Relaxed structures: P63/mmc Nb2GaC(0001) on P63/m Ca5P3O12F(0001)

9 cells of Nb2GaC(0001) on 1 of Ca5P3O12F(0001), with [1-210] along [11-20]; the film is strained by −0.6% and −0.6% in the plane and +0.6% along its normal. The learned potential PET-MAD placed the film on the substrate, for up to three pairs of terminations. DFT then relaxed up to 6 Å on each side of the interface, with the rest of the substrate held and the rest of the film rigid, and the same atoms of each slab alone.

The interface (18 C, 30 Ca, 6 F, 18 Ga, 36 Nb, 72 O and 18 P atoms), relaxed in r2SCAN+rVV10:
198
Lattice="9.3198 0 0 -4.6599 8.0712 0 0 0 48" pbc="T T F"
Ca -0.002 5.385 7.273
O 0.599 2.979 7.418
O -2.385 6.06 7.418
O 1.78 7.106 7.424
F 9.316 0.003 8.533
O 5.794 1.25 8.573
O 2.843 2.431 8.565
O 5.342 4.39 8.569
P 1.505 3.161 8.658
P -2.68 5.188 8.661
P 1.169 7.797 8.664
Ca 2.273 0.076 8.762
Ca 8.113 1.938 8.763
O -1.429 4.275 8.83
O 1.674 4.7 8.823
Ca 3.584 6.063 8.764
O -0.251 7.175 8.825
O 0.726 2.654 9.896
O -2.732 6.121 9.896
O 1.994 7.368 9.902
Ca 4.656 2.688 10.145
Ca 0.002 5.382 10.486
O 2.745 0.689 10.889
O 7.361 2.03 10.892
O 3.88 5.354 10.89
P 3.574 0.254 12.107
O 4.924 0.996 12.062
Ca 1.086 2.004 12.112
P 7.316 2.968 12.106
O 3.061 3.311 12.062
O 5.997 3.764 12.058
O -0.786 3.91 12.123
P 3.091 4.85 12.107
O 1.667 5.435 12.125
Ca -3.469 6.124 12.113
O -0.881 6.799 12.121
Ca 2.382 8.01 12.114
F -4.657 8.069 12.135
O 2.783 0.693 13.35
O 7.328 2.063 13.35
O 3.869 5.314 13.35
Ca 4.66 2.69 13.832
Ca 0 5.381 13.822
O 0.791 2.757 14.305
O -2.668 6.008 14.305
O 1.877 7.378 14.305
F 0 0 15.542
Ca 2.283 0.06 15.542
O 5.542 1.277 15.542
Ca 8.126 1.947 15.542
O 2.995 2.633 15.542
P 1.577 3.216 15.542
O 5.443 4.161 15.542
O -1.344 4.298 15.542
O 1.61 4.758 15.542
P -2.663 5.098 15.542
Ca 3.571 6.064 15.542
O -0.266 7.086 15.542
P 1.086 7.828 15.542
O 0.791 2.757 16.779
O -2.668 6.008 16.779
O 1.877 7.378 16.779
Ca 4.66 2.69 17.252
Ca 0 5.381 17.262
O 2.783 0.693 17.735
O 7.328 2.063 17.735
O 3.869 5.314 17.735
F 0 0 18.972
P 3.574 0.243 18.972
O 4.926 0.985 18.972
Ca 1.089 2.007 18.972
P 7.323 2.974 18.972
O 3.05 3.313 18.972
O 6.004 3.774 18.972
O -0.783 3.91 18.972
P 3.083 4.855 18.972
O 1.665 5.438 18.972
Ca -3.466 6.124 18.972
O -0.882 6.794 18.972
Ca 2.377 8.011 18.972
O 2.783 0.693 20.209
O 7.328 2.063 20.209
O 3.869 5.314 20.209
Ca 4.66 2.69 20.691
Ca 0 5.381 20.682
O 0.791 2.757 21.164
O -2.668 6.008 21.164
O 1.877 7.378 21.164
Ca 2.265 0.062 22.415
O 5.564 1.295 22.388
Ca 8.133 1.937 22.406
O 2.995 2.608 22.398
P 1.567 3.193 22.418
O 5.427 4.174 22.394
O -1.355 4.301 22.446
P -2.669 5.11 22.413
Ca 3.566 6.072 22.405
P 1.103 7.838 22.412
F 4.656 8.064 22.356
O 1.606 4.736 22.468
O -0.258 7.108 22.451
O 0.777 2.659 23.618
O -2.708 6.043 23.631
O 1.936 7.414 23.627
Ca 4.669 2.698 24.005
Ca -0.016 5.414 24.244
O 2.585 0.687 24.694
O 7.392 1.93 24.664
O 3.95 5.443 24.65
O 4.875 0.905 25.643
O 2.944 3.384 25.612
O 6.096 3.793 25.675
P 3.505 0.194 25.826
Ca 1.01 2.036 25.835
P 7.405 2.967 25.805
O -0.659 3.807 25.768
P 3.042 4.926 25.783
O 1.706 5.632 25.789
O -1.067 6.757 25.833
Ca -3.433 6.143 25.851
Ca 2.361 7.972 25.856
F 4.65 8.057 26.107
O 7.331 2.152 27.136
Ca 4.605 2.719 27.098
O 3.824 5.171 27.112
O 2.894 0.729 27.17
Nb 3.273 0.001 29.309
Nb -1.491 2.633 29.3
Nb 3.269 5.277 29.318
Nb 0.12 5.324 29.416
Nb -4.547 7.997 29.436
Nb 1.711 2.664 29.514
Nb -2.969 5.296 29.535
Nb 1.634 8.03 29.535
Nb 4.786 2.628 29.73
C 1.683 0.825 30.571
C 7.904 0.852 30.597
C 0.108 3.531 30.586
C -1.404 6.237 30.6
C 1.696 6.197 30.581
C 4.778 6.219 30.608
C 4.769 0.795 30.747
C 6.398 3.527 30.722
C 3.209 3.572 30.727
Nb 0.117 1.739 31.83
Nb -2.956 7.13 31.84
Nb 3.203 1.705 31.921
Nb 6.392 1.726 31.928
Nb -1.384 4.42 31.882
Nb 1.667 4.451 31.88
Nb 4.78 4.464 31.924
Nb 0.123 7.085 31.883
Nb 3.244 7.096 31.851
Ga -1.423 2.634 34.07
Ga 1.684 2.634 34.07
Ga 4.79 2.634 34.07
Ga -2.976 5.325 34.07
Ga 0.13 5.325 34.07
Ga 3.237 5.325 34.07
Ga -4.529 8.015 34.07
Ga -1.423 8.015 34.07
Ga 1.684 8.015 34.07
Nb 0.13 1.736 36.242
Nb 3.236 1.736 36.242
Nb 6.343 1.736 36.242
Nb -1.424 4.426 36.242
Nb 1.683 4.426 36.242
Nb 4.79 4.426 36.242
Nb -2.977 7.116 36.242
Nb 0.13 7.116 36.242
Nb 3.236 7.116 36.242
C 1.683 0.838 37.478
C 4.789 0.838 37.478
C 7.896 0.838 37.478
C 0.129 3.529 37.478
C 3.236 3.529 37.478
C 6.343 3.529 37.478
C -1.424 6.219 37.478
C 1.683 6.219 37.478
C 4.789 6.219 37.478
Nb -1.423 2.633 38.71
Nb 1.683 2.633 38.71
Nb 4.79 2.633 38.71
Nb -2.977 5.323 38.71
Nb 0.13 5.323 38.71
Nb 3.237 5.323 38.71
Nb -4.53 8.014 38.71
Nb -1.423 8.014 38.71
Nb 1.683 8.014 38.71
Ga 0.135 1.739 40.822
Ga 3.242 1.739 40.822
Ga 6.349 1.739 40.822
Ga -1.418 4.429 40.822
Ga 1.689 4.429 40.822
Ga 4.795 4.429 40.822
Ga -2.971 7.12 40.822
Ga 0.135 7.12 40.822
Ga 3.242 7.12 40.822

The strained slab of P63/mmc Nb2GaC(0001) alone (18 C, 18 Ga and 36 Nb atoms), relaxed in r2SCAN+rVV10:
72
Lattice="9.3198 0 0 -4.6599 8.0712 0 0 0 25.6" pbc="T T F"
Nb -1.445 2.665 7.112
Nb 1.661 2.665 7.112
Nb 4.768 2.665 7.112
Nb -2.999 5.355 7.112
Nb 0.108 5.355 7.112
Nb 3.215 5.355 7.112
Nb -4.552 8.045 7.112
Nb -1.445 8.045 7.112
Nb 1.661 8.045 7.112
C 1.666 0.869 8.266
C 4.772 0.869 8.266
C 7.879 0.869 8.266
C 0.112 3.559 8.266
C 3.219 3.559 8.266
C 6.325 3.559 8.266
C -1.441 6.249 8.266
C 1.665 6.249 8.266
C 4.772 6.249 8.266
Nb 0.113 1.765 9.519
Nb 3.219 1.765 9.519
Nb 6.326 1.765 9.519
Nb -1.44 4.455 9.519
Nb 1.666 4.455 9.519
Nb 4.773 4.455 9.519
Nb -2.994 7.146 9.519
Nb 0.113 7.146 9.519
Nb 3.219 7.146 9.519
Ga -1.444 2.664 11.708
Ga 1.663 2.664 11.708
Ga 4.769 2.664 11.708
Ga -2.997 5.355 11.708
Ga 0.109 5.355 11.708
Ga 3.216 5.355 11.708
Ga -4.551 8.045 11.708
Ga -1.444 8.045 11.708
Ga 1.663 8.045 11.708
Nb 0.109 1.766 13.88
Nb 3.215 1.766 13.88
Nb 6.322 1.766 13.88
Nb -1.445 4.456 13.88
Nb 1.662 4.456 13.88
Nb 4.769 4.456 13.88
Nb -2.998 7.146 13.88
Nb 0.109 7.146 13.88
Nb 3.215 7.146 13.88
C 1.662 0.868 15.117
C 4.768 0.868 15.117
C 7.875 0.868 15.117
C 0.108 3.559 15.117
C 3.215 3.559 15.117
C 6.322 3.559 15.117
C -1.445 6.249 15.117
C 1.662 6.249 15.117
C 4.768 6.249 15.117
Nb -1.444 2.663 16.348
Nb 1.662 2.663 16.348
Nb 4.769 2.663 16.348
Nb -2.998 5.353 16.348
Nb 0.109 5.353 16.348
Nb 3.216 5.353 16.348
Nb -4.551 8.044 16.348
Nb -1.444 8.044 16.348
Nb 1.662 8.044 16.348
Ga 0.114 1.769 18.46
Ga 3.221 1.769 18.46
Ga 6.328 1.769 18.46
Ga -1.439 4.459 18.46
Ga 1.668 4.459 18.46
Ga 4.774 4.459 18.46
Ga -2.992 7.15 18.46
Ga 0.114 7.15 18.46
Ga 3.221 7.15 18.46

The strained slab of P63/mmc Nb2GaC(0001) alone (18 C, 18 Ga and 36 Nb atoms), relaxed in r2SCAN+rVV10:
72
Lattice="9.3198 0 0 -4.6599 8.0712 0 0 0 25.6" pbc="T T F"
Ga 1.574 0.92 7.095
Ga 4.681 0.92 7.095
Ga 7.787 0.92 7.095
Ga 0.021 3.611 7.095
Ga 3.127 3.611 7.095
Ga 6.234 3.611 7.095
Ga -1.533 6.301 7.095
Ga 1.574 6.301 7.095
Ga 4.681 6.301 7.095
Nb 0.022 0.021 9.282
Nb 3.128 0.021 9.282
Nb 6.235 0.021 9.282
Nb -1.531 2.711 9.282
Nb 1.575 2.711 9.282
Nb 4.682 2.711 9.282
Nb -3.085 5.402 9.282
Nb 0.022 5.402 9.282
Nb 3.128 5.402 9.282
C 0.025 1.813 10.507
C 3.131 1.813 10.507
C 6.238 1.813 10.507
C -1.528 4.503 10.507
C 1.578 4.503 10.507
C 4.685 4.503 10.507
C -3.082 7.194 10.507
C 0.025 7.194 10.507
C 3.131 7.194 10.507
Nb 1.578 0.917 11.731
Nb 4.684 0.917 11.731
Nb 7.791 0.917 11.731
Nb 0.024 3.607 11.731
Nb 3.131 3.607 11.731
Nb 6.237 3.607 11.731
Nb -1.529 6.298 11.731
Nb 1.578 6.298 11.731
Nb 4.684 6.298 11.731
Ga 0.023 0.019 13.892
Ga 3.129 0.019 13.892
Ga 6.236 0.019 13.892
Ga -1.531 2.71 13.892
Ga 1.576 2.71 13.892
Ga 4.683 2.71 13.892
Ga -3.084 5.4 13.892
Ga 0.023 5.4 13.892
Ga 3.129 5.4 13.892
Nb 1.578 0.919 16.065
Nb 4.685 0.919 16.065
Nb 7.791 0.919 16.065
Nb 0.025 3.61 16.065
Nb 3.131 3.61 16.065
Nb 6.238 3.61 16.065
Nb -1.528 6.3 16.065
Nb 1.578 6.3 16.065
Nb 4.685 6.3 16.065
C 0.026 1.814 17.292
C 3.132 1.814 17.292
C 6.239 1.814 17.292
C -1.528 4.505 17.292
C 1.579 4.505 17.292
C 4.686 4.505 17.292
C -3.081 7.195 17.292
C 0.026 7.195 17.292
C 3.132 7.195 17.292
Nb 0.025 0.021 18.458
Nb 3.132 0.021 18.458
Nb 6.238 0.021 18.458
Nb -1.528 2.712 18.458
Nb 1.578 2.712 18.458
Nb 4.685 2.712 18.458
Nb -3.082 5.402 18.458
Nb 0.025 5.402 18.458
Nb 3.132 5.402 18.458
